Trigonal Ta10Si6C from first principles

This crystal was built from Nb10Si6C (P-31m; itself a constructed crystal) by replacing Nb by Ta.

How was it computed?
The geometry is from r2SCAN (VASP, 520 eV cutoff) under symmetry constraints. Values from the machine-learned potential PET-OMat-S follow a separate relaxation.

Computing times, on virtual CPUs of a shared Intel Xeon server
Method | k-points | One run
r2SCAN (VASP) | 5×5×6 | not given
r2SCAN (GPAW) | 5×5×6 | 6.1 min on 8 CPUs
revTPSS (VASP) | 5×5×6 | not given
PET-OMat-S | n/a | under 1 s on 1 CPU
One run is the wall time to compute the 17-atom cell from scratch, at fixed geometry with those k-points, plus any analysis of its bands, orbitals and charges, which differs between methods.

The formation energy's elemental references include diamond-cubic C. The density of states is a broadened average over interpolated bands, and can be 20% or more from the value at the Fermi level itself.

Where are the atoms?
data_Ta10Si6C
_symmetry_space_group_name_H-M 'P-31m'
_symmetry_Int_Tables_number 162
_cell_length_a 7.52
_cell_length_b 7.52
_cell_length_c 5.23
_cell_angle_alpha 90
_cell_angle_beta 90
_cell_angle_gamma 120
loop_
_atom_site_label
_atom_site_fract_x
_atom_site_fract_y
_atom_site_fract_z
C1 0 0 0
Si1 0 0.5997 0.2587
Ta1 0.3333 0.6667 0
Ta2 0.3333 0.6667 0.5
Ta3 0 0.2413 0.247

What does the calculation predict?
Method | Formation energy (eV/atom) | Volume per atom (Å³) | Bulk modulus (GPa) | Density of states within 0.4 eV of E_F (states/eV per atom)
r2SCAN | −0.658 | 15.07 | n/a | 0.40
PET-OMat-S | −0.610 | 15.31 | 210 | n/a

It has no band gap in r2SCAN, and the states at the Fermi level are mainly Ta d.

What is known of its stability?
At 0 K, PET-OMat-S finds no imaginary vibration in a supercell of 34 atoms.